Relaxed structures: Im-3m Na(110) on I4/mcm W5Si3(101)

12 cells of Na(110) on 3 of W5Si3(101), with [1-1-3] along [1-1-1]; the film is strained by +4.8% and −0.2% in the plane and −2.5% along its normal. The learned potential PET-MAD placed the film on the substrate, for up to three pairs of terminations. DFT then relaxed up to 6 Å on each side of the interface, with the rest of the substrate held and the rest of the film rigid, and the same atoms of each slab alone.

The interface (Na48Si54W90), relaxed in r2SCAN+rVV10:
192
Lattice="7.2181 0 0 2.5206 21.5071 0 0 0 35.84" pbc="T T F"
W 6.858 3.23 6.565
W 7.698 10.399 6.565
W 8.538 17.568 6.565
Si 4.474 4.111 6.736
Si 5.314 11.28 6.736
Si 6.154 18.449 6.736
Si 3.027 0.553 6.759
Si 3.867 7.722 6.759
Si 4.708 14.891 6.759
W 0.497 0.773 6.904
W 1.337 7.943 6.904
W 2.178 15.111 6.904
Si 1.091 5.264 7.084
W 5.949 6.189 7.063
Si 1.931 12.433 7.084
W 6.79 13.358 7.063
Si 2.771 19.602 7.084
W 7.63 20.527 7.063
W 2.231 2.974 7.335
W 3.071 10.143 7.335
W 3.911 17.312 7.335
W 5.058 1.725 7.755
W 5.898 8.894 7.755
W 6.739 16.063 7.755
W 3.244 5.76 8.337
W 4.084 12.929 8.337
W 4.924 20.098 8.337
Si 7.347 2.296 8.936
Si 8.188 9.465 8.936
Si 9.028 16.634 8.936
W 6.099 4.461 9.023
W 6.939 11.63 9.023
W 7.779 18.799 9.023
W 7.815 6.931 9.088
W 8.656 14.1 9.088
W 9.496 21.269 9.088
Si 3.798 3.392 9.196
Si 4.638 10.561 9.196
Si 5.478 17.73 9.196
W 2.405 1.169 9.332
W 3.245 8.338 9.332
W 4.086 15.507 9.332
Si 5.229 6.817 9.537
Si 6.069 13.986 9.537
Si 6.909 21.155 9.537
W 1.455 4.172 9.948
W 2.295 11.341 9.948
W 3.135 18.51 9.948
W 5.268 1.801 10.575
W 6.108 8.97 10.575
W 6.948 16.139 10.575
Si 2.328 6.332 10.948
Si 3.168 13.501 10.948
Si 4.009 20.67 10.948
W 4.314 4.814 11.228
W 5.154 11.983 11.228
W 5.994 19.152 11.228
W 6.985 6.2 11.33
W 7.826 13.369 11.33
W 8.666 20.538 11.33
Si 2.945 2.627 11.363
Si 3.786 9.796 11.363
Si 4.626 16.965 11.363
W 0.613 1.516 11.459
W 1.453 8.685 11.459
W 2.293 15.854 11.459
Si 6.55 3.673 11.703
Si 7.39 10.842 11.703
Si 8.23 18.011 11.703
W 3.464 0.211 12.107
W 4.305 7.38 12.107
W 5.145 14.549 12.107
W 1.577 4.274 12.769
W 2.417 11.443 12.769
W 3.257 18.612 12.769
Si 5.71 0.812 13.173
Si 6.55 7.981 13.173
Si 7.39 15.15 13.173
W 4.443 2.992 13.433
W 5.284 10.16 13.434
W 6.127 17.329 13.432
Si 2.105 1.864 13.539
Si 2.946 9.033 13.54
Si 3.788 16.202 13.54
W 6.118 5.443 13.57
W 1.598 6.833 13.642
W 6.96 12.611 13.569
W 2.441 14.002 13.641
W 7.8 19.78 13.565
W 3.279 21.171 13.642
Si 3.564 5.322 13.956
Si 4.407 12.491 13.956
Si 5.246 19.66 13.96
W 6.988 2.708 14.273
W 7.828 9.875 14.276
W 8.671 17.042 14.274
W 3.629 0.329 14.926
W 4.462 7.493 14.933
W 5.308 14.664 14.931
Si 0.629 4.843 15.407
Si 1.476 12.013 15.401
Si 2.325 19.185 15.39
W 2.625 3.34 15.565
W 3.47 10.51 15.568
W 4.317 17.679 15.566
Si 1.241 1.119 15.716
Si 2.081 8.289 15.717
Si 2.93 15.457 15.717
W 6.165 0.069 15.76
W 7.003 7.233 15.765
W 7.85 14.401 15.761
W 5.265 4.771 15.872
W 6.112 11.937 15.87
W 6.96 19.103 15.865
Si 4.871 2.22 16.034
Si 5.71 9.384 16.04
Si 6.558 16.551 16.034
W 2.687 5.938 16.525
W 3.536 13.105 16.524
W 4.383 20.277 16.535
W 7.15 2.788 17.128
W 7.995 9.959 17.13
W 8.848 17.126 17.125
W 2.811 1.417 17.614
W 3.641 8.604 17.625
W 4.49 15.772 17.628
W 7.972 12.672 17.846
W 8.829 19.832 17.832
W 7.118 5.504 17.855
Si 4.744 6.319 18.034
Si 5.6 13.49 18.03
Si 6.467 20.65 18.02
Si 0.512 0.445 18.112
W 4.541 3.771 18.106
Si 1.995 3.928 18.146
Si 1.344 7.612 18.093
W 5.392 10.943 18.105
Si 2.2 14.777 18.095
W 6.246 18.108 18.094
Si 2.845 11.109 18.159
Si 3.7 18.276 18.155
W 5.347 1.204 18.343
W 6.184 8.369 18.346
W 7.043 15.537 18.338
Na 2.533 5.994 20.226
Na 4.488 20.403 20.189
Na 7.056 2.986 20.333
Na 7.996 10.063 20.319
Na 3.476 13.217 20.254
Na 8.98 17.131 20.312
Na 3.375 2.275 20.7
Na 5.283 16.789 20.737
Na 5.918 6.231 20.832
Na 4.324 9.578 20.753
Na 6.941 13.393 20.8
Na 8.128 20.563 20.825
Na 0.699 1.342 23.52
Na 6.652 8.567 23.528
Na 3.876 19.186 23.549
Na 4.213 3.929 23.598
Na 7.703 5 23.571
Na 3.194 7.473 23.608
Na 2.192 11.056 23.575
Na 5.583 12.007 23.649
Na 8.671 14.56 23.563
Na 7.663 17.997 23.59
Na 4.393 0.125 23.744
Na 4.794 15.51 23.766
Na 2.704 0.767 26.543
Na 5.922 2.559 26.543
Na 1.921 4.351 26.543
Na 5.139 6.144 26.543
Na 1.138 7.936 26.543
Na 4.356 9.728 26.543
Na 7.573 11.52 26.543
Na 3.573 13.313 26.543
Na 6.79 15.105 26.543
Na 2.79 16.897 26.543
Na 6.008 18.689 26.543
Na 9.225 20.482 26.543
Na 0.704 1.667 29.423
Na 3.922 3.459 29.423
Na 7.139 5.252 29.423
Na 3.139 7.044 29.423
Na 6.356 8.836 29.423
Na 2.356 10.628 29.423
Na 5.573 12.421 29.423
Na 8.791 14.213 29.423
Na 4.79 16.005 29.423
Na 8.008 17.797 29.423
Na 4.008 19.59 29.423
Na 7.225 21.382 29.423

The strained slab of Im-3m Na(110) alone (Na48), relaxed in r2SCAN+rVV10:
48
Lattice="7.2181 0 0 2.5206 21.5071 0 0 0 21.6" pbc="T T F"
Na 2.714 0.781 6.513
Na 5.94 2.569 6.507
Na 1.931 4.371 6.511
Na 5.159 6.162 6.508
Na 1.154 7.949 6.505
Na 4.374 9.74 6.512
Na 7.591 11.537 6.515
Na 3.587 13.328 6.502
Na 6.81 15.124 6.51
Na 2.807 16.913 6.504
Na 6.018 18.697 6.505
Na 9.238 20.493 6.51
Na 0.717 1.685 9.337
Na 3.932 3.466 9.332
Na 7.147 5.261 9.34
Na 3.148 7.05 9.336
Na 6.369 8.842 9.336
Na 2.366 10.631 9.342
Na 5.576 12.433 9.335
Na 8.806 14.215 9.336
Na 4.797 16.018 9.336
Na 8.019 17.802 9.334
Na 4.02 19.604 9.337
Na 7.241 21.391 9.341
Na 2.72 0.781 12.218
Na 5.938 2.573 12.218
Na 1.937 4.365 12.218
Na 5.155 6.158 12.218
Na 1.154 7.95 12.218
Na 4.372 9.742 12.218
Na 7.59 11.534 12.218
Na 3.589 13.327 12.218
Na 6.807 15.119 12.218
Na 2.806 16.911 12.218
Na 6.024 18.704 12.218
Na 9.241 20.496 12.218
Na 0.72 1.681 15.098
Na 3.938 3.473 15.098
Na 7.155 5.266 15.098
Na 3.155 7.058 15.098
Na 6.372 8.85 15.098
Na 2.372 10.642 15.098
Na 5.59 12.435 15.098
Na 8.807 14.227 15.098
Na 4.807 16.019 15.098
Na 8.024 17.811 15.098
Na 4.024 19.604 15.098
Na 7.241 21.396 15.098

The interface (Na48Si54W90), relaxed in r2SCAN+rVV10:
192
Lattice="7.2181 0 0 2.5206 21.5071 0 0 0 38.4" pbc="T T F"
W 3.081 5.732 7.657
W 3.921 12.901 7.657
W 4.761 20.07 7.657
Si 3.139 0.839 8.132
Si 3.979 8.008 8.132
Si 4.82 15.177 8.132
W 6.935 3.111 8.175
W 7.776 10.28 8.175
W 8.616 17.449 8.175
Si 4.581 3.942 8.429
Si 5.421 11.111 8.429
Si 6.261 18.28 8.429
W 0.652 0.61 8.57
W 1.492 7.779 8.57
W 2.332 14.948 8.57
W 5.751 6.215 8.686
W 6.591 13.384 8.686
W 7.432 20.553 8.686
Si 0.871 5.255 8.85
Si 1.711 12.424 8.85
Si 2.551 19.593 8.85
W 2.203 3.08 8.957
W 3.043 10.249 8.957
W 3.883 17.418 8.957
W 5.118 1.664 9.475
W 5.958 8.833 9.475
W 6.798 16.002 9.475
W 3.202 5.76 10.121
W 4.042 12.929 10.121
W 4.882 20.098 10.121
Si 7.371 2.312 10.559
Si 8.211 9.481 10.559
Si 9.051 16.65 10.559
W 6.076 4.485 10.696
W 6.917 11.654 10.696
W 7.757 18.823 10.696
W 7.827 6.947 10.799
W 8.668 14.116 10.799
W 9.508 21.285 10.799
Si 3.785 3.366 10.866
Si 4.626 10.535 10.866
Si 5.466 17.704 10.866
W 2.396 1.173 11.009
W 3.237 8.342 11.009
W 4.077 15.511 11.009
Si 5.232 6.829 11.223
Si 6.072 13.998 11.223
Si 6.913 21.168 11.223
W 1.445 4.167 11.641
W 2.286 11.336 11.641
W 3.126 18.505 11.641
W 5.266 1.805 12.286
W 6.106 8.974 12.286
W 6.947 16.143 12.286
Si 2.301 6.323 12.696
Si 3.141 13.492 12.696
Si 3.982 20.662 12.696
W 4.305 4.8 12.919
W 5.145 11.969 12.919
W 5.985 19.138 12.919
Si 2.941 2.616 13.035
W 6.97 6.201 13.035
Si 3.781 9.785 13.035
W 7.81 13.37 13.035
Si 4.621 16.954 13.035
W 8.65 20.539 13.035
W 0.613 1.516 13.151
W 1.453 8.685 13.151
W 2.293 15.854 13.151
Si 6.55 3.673 13.395
Si 7.39 10.842 13.395
Si 8.23 18.011 13.395
W 3.464 0.211 13.799
W 4.305 7.38 13.799
W 5.145 14.549 13.799
W 1.577 4.274 14.461
W 2.417 11.443 14.461
W 3.257 18.612 14.461
Si 5.71 0.824 14.873
Si 6.545 7.992 14.877
Si 7.395 15.163 14.868
W 5.281 10.16 15.12
Si 2.105 1.863 15.221
W 4.43 2.986 15.155
Si 2.955 9.045 15.226
Si 3.783 16.191 15.223
W 6.104 17.312 15.161
W 7.79 19.791 15.249
W 6.108 5.445 15.255
W 1.588 6.838 15.336
W 6.955 12.63 15.254
W 2.437 13.997 15.339
W 3.269 21.171 15.339
Si 3.568 5.371 15.613
Si 4.399 12.509 15.623
Si 5.244 19.697 15.604
W 7.844 9.889 15.944
W 7.002 2.717 15.963
W 8.68 17.046 15.969
W 3.622 0.375 16.7
W 4.492 7.566 16.688
W 5.29 14.67 16.707
Si 0.63 4.856 17.064
Si 1.506 11.992 17.068
Si 2.297 19.174 17.065
W 2.628 3.344 17.247
W 4.292 17.676 17.235
W 3.54 10.472 17.308
Si 1.233 1.113 17.404
W 6.972 7.263 17.448
Si 2.064 8.281 17.373
Si 2.892 15.441 17.41
W 6.156 0.057 17.48
W 5.225 4.757 17.526
W 6.066 11.807 17.473
W 7.836 14.355 17.483
W 6.905 19.076 17.496
Si 4.893 2.198 17.894
Si 6.575 16.512 17.863
W 2.651 5.956 18.173
W 3.491 13.108 18.231
W 4.31 20.271 18.161
Si 5.624 9.203 18.352
W 8.006 9.979 18.7
W 7.183 2.809 18.756
W 8.841 17.144 18.787
W 2.721 1.664 19.312
Si 5.726 13.817 19.321
W 4.389 15.981 19.281
Si 6.533 20.939 19.318
Si 4.881 6.66 19.359
W 3.392 8.693 19.358
W 7.064 5.351 19.496
W 7.918 12.482 19.53
W 8.767 19.721 19.508
Si 0.361 0.427 19.701
W 4.459 3.794 19.735
Si 1.079 7.577 19.712
Si 2.036 14.74 19.742
W 6.116 18.155 19.665
W 5.407 11.253 19.758
Si 1.971 4.065 19.87
Si 2.84 11.129 19.914
Si 3.628 18.386 19.852
Na 5.249 0.99 21.313
Na 6.943 15.716 21.364
Na 2.666 6.31 21.655
Na 3.63 13.333 21.748
Na 4.447 20.638 21.704
Na 8.012 9.71 21.807
Na 7.302 3.183 21.95
Na 6.072 6.667 22.117
Na 3.047 16.761 22.176
Na 4.351 9.726 22.354
Na 7.696 19.184 22.408
Na 7.069 12.687 22.483
Na 3.551 3.307 22.964
Na 5.196 15.631 24.907
Na 1.011 1.273 24.988
Na 4.304 19.201 25.023
Na 4.818 0.09 25.075
Na 7.103 4.863 25.106
Na 3.231 6.924 25.074
Na 2.297 10.591 25.145
Na 1.787 14.209 25.065
Na 6.558 8.574 25.184
Na 5.561 12.057 25.303
Na 8.194 17.654 25.331
Na 2.852 0.581 28.002
Na 6.069 2.374 28.002
Na 2.069 4.166 28.002
Na 5.287 5.958 28.002
Na 1.286 7.75 28.002
Na 4.504 9.543 28.002
Na 7.721 11.335 28.002
Na 3.721 13.127 28.002
Na 6.938 14.919 28.002
Na 2.938 16.712 28.002
Na 6.155 18.504 28.002
Na 9.373 20.296 28.002
Na 0.852 1.481 30.882
Na 4.069 3.274 30.882
Na 7.287 5.066 30.882
Na 3.287 6.858 30.882
Na 6.504 8.65 30.882
Na 2.504 10.443 30.882
Na 5.721 12.235 30.882
Na 1.721 14.027 30.882
Na 4.938 15.819 30.882
Na 8.156 17.612 30.882
Na 4.155 19.404 30.882
Na 7.373 21.196 30.882

The interface (Na48Si54W90), relaxed in r2SCAN+rVV10:
192
Lattice="7.2181 0 0 2.5206 21.5071 0 0 0 35.84" pbc="T T F"
Si 3.078 0.499 6.532
Si 3.918 7.668 6.532
Si 4.759 14.837 6.532
Si 4.639 4.054 6.723
Si 5.479 11.223 6.723
Si 6.319 18.392 6.723
W 0.588 0.555 6.843
W 1.428 7.724 6.843
W 2.269 14.893 6.843
W 5.978 6.251 6.945
W 6.819 13.42 6.945
W 7.659 20.589 6.945
Si 0.989 5.045 7.113
Si 1.83 12.214 7.113
Si 2.67 19.383 7.113
W 2.308 2.836 7.175
W 3.148 10.005 7.175
W 3.988 17.174 7.175
W 5.044 1.658 7.678
W 5.884 8.827 7.678
W 6.725 15.996 7.678
W 3.222 5.75 8.161
W 4.062 12.92 8.161
W 4.902 20.089 8.161
Si 7.35 2.299 8.611
Si 8.19 9.467 8.611
Si 9.03 16.637 8.611
W 6.102 4.467 8.929
W 6.942 11.636 8.929
W 7.782 18.805 8.929
Si 3.804 3.4 9.033
W 7.861 6.914 8.998
Si 4.644 10.569 9.033
W 8.701 14.083 8.998
Si 5.484 17.738 9.033
W 9.541 21.252 8.998
W 2.43 1.165 9.181
W 3.27 8.334 9.181
W 4.11 15.503 9.181
Si 5.218 6.803 9.38
Si 6.058 13.972 9.38
Si 6.899 21.142 9.38
W 1.445 4.147 9.765
W 2.285 11.316 9.765
W 3.126 18.485 9.765
W 5.262 1.792 10.419
W 6.103 8.961 10.419
W 6.943 16.13 10.419
Si 2.323 6.306 10.839
Si 3.163 13.475 10.839
Si 4.004 20.644 10.839
W 4.307 4.805 11.082
W 5.148 11.974 11.082
W 5.988 19.143 11.082
Si 2.943 2.623 11.21
W 6.973 6.208 11.2
Si 3.783 9.791 11.21
W 7.814 13.377 11.2
Si 4.624 16.961 11.21
W 8.654 20.546 11.2
W 0.613 1.514 11.286
W 1.453 8.683 11.286
W 2.293 15.852 11.286
Si 6.55 3.673 11.556
Si 7.39 10.842 11.556
Si 8.23 18.011 11.556
W 3.464 0.211 11.96
W 4.305 7.38 11.96
W 5.145 14.549 11.96
W 1.577 4.274 12.622
W 2.417 11.443 12.622
W 3.257 18.612 12.622
Si 5.71 0.812 13.026
Si 6.55 7.981 13.026
Si 7.39 15.15 13.026
W 4.428 2.969 13.271
W 5.268 10.138 13.271
W 6.109 17.307 13.271
Si 2.1 1.869 13.387
W 6.13 5.453 13.387
Si 2.941 9.038 13.387
W 6.97 12.622 13.387
Si 3.781 16.207 13.387
W 7.81 19.791 13.387
W 1.586 6.854 13.504
W 2.428 14.023 13.505
W 3.269 21.193 13.503
Si 3.587 5.333 13.747
Si 4.429 12.503 13.743
Si 5.271 19.673 13.739
W 6.989 2.696 14.103
W 7.826 9.867 14.101
W 8.67 17.031 14.098
W 3.621 0.335 14.804
W 4.456 7.502 14.802
W 5.297 14.671 14.804
Si 0.621 4.827 15.232
Si 1.46 11.999 15.228
Si 2.305 19.167 15.221
W 2.65 3.32 15.421
W 3.482 10.489 15.417
W 4.331 17.657 15.417
Si 1.254 1.143 15.603
Si 2.085 8.313 15.591
Si 2.934 15.482 15.601
W 6.185 0.042 15.654
W 5.279 4.713 15.671
W 7.016 7.207 15.655
W 6.112 11.889 15.675
W 7.862 14.38 15.655
W 6.965 19.037 15.658
Si 4.871 2.192 15.922
Si 5.701 9.362 15.919
Si 6.545 16.52 15.935
W 3.513 13.065 16.25
W 4.356 20.232 16.238
W 2.67 5.892 16.255
W 7.112 2.842 16.96
W 7.934 10.017 16.954
W 8.792 17.189 16.951
W 3.631 8.499 17.545
W 2.801 1.333 17.564
W 4.483 15.67 17.569
Si 6.658 20.698 17.593
Si 4.944 6.344 17.654
Si 5.784 13.505 17.696
W 7.323 5.513 17.787
W 8.162 12.694 17.771
W 9.027 19.857 17.773
W 5.208 11.031 17.945
W 6.092 18.216 17.945
W 4.407 3.868 17.954
Si 1.242 7.787 18
Si 2.088 14.968 18.034
Si 3.623 18.068 18.043
Si 0.42 0.62 18.069
Si 1.942 3.733 18.051
Si 2.745 10.88 18.074
W 5.285 1.326 18.284
W 6.103 8.489 18.283
W 6.948 15.662 18.302
W 2.674 5.978 18.804
W 3.505 13.126 18.785
W 4.416 20.304 18.768
Na 7.035 3.266 20.246
Na 8.582 17.674 20.212
Na 7.559 10.731 20.28
Na 5.148 6.01 20.618
Na 4.034 9.525 20.58
Na 6.993 20.597 20.572
Na 3.462 2.597 20.663
Na 4.974 17.181 20.672
Na 5.762 13.735 20.768
Na 7.928 7.366 20.919
Na 1.694 14.319 21.013
Na 2.945 21.442 21.142
Na 2.305 5.452 23.084
Na 3.88 11.772 23.261
Na 6.95 16.336 23.564
Na 2.374 18.759 23.594
Na 5.702 19.802 23.631
Na 5.862 0.809 23.706
Na 5.938 4.336 23.726
Na 5.028 8.023 23.691
Na 2.201 1.878 23.84
Na 1.192 9.282 23.764
Na 3.531 15.274 23.779
Na 7.368 12.755 23.858
Na 4.496 1.403 26.6
Na 0.496 3.195 26.6
Na 3.714 4.987 26.6
Na 6.931 6.779 26.6
Na 2.931 8.572 26.6
Na 6.148 10.364 26.6
Na 2.148 12.156 26.6
Na 5.365 13.948 26.6
Na 8.583 15.741 26.6
Na 4.582 17.533 26.6
Na 7.8 19.325 26.6
Na 3.799 21.117 26.6
Na 6.497 0.51 29.48
Na 2.497 2.303 29.48
Na 5.714 4.095 29.48
Na 1.714 5.887 29.48
Na 4.931 7.679 29.48
Na 8.149 9.472 29.48
Na 4.148 11.264 29.48
Na 7.366 13.056 29.48
Na 3.365 14.848 29.48
Na 6.583 16.641 29.48
Na 2.582 18.433 29.48
Na 5.8 20.225 29.48
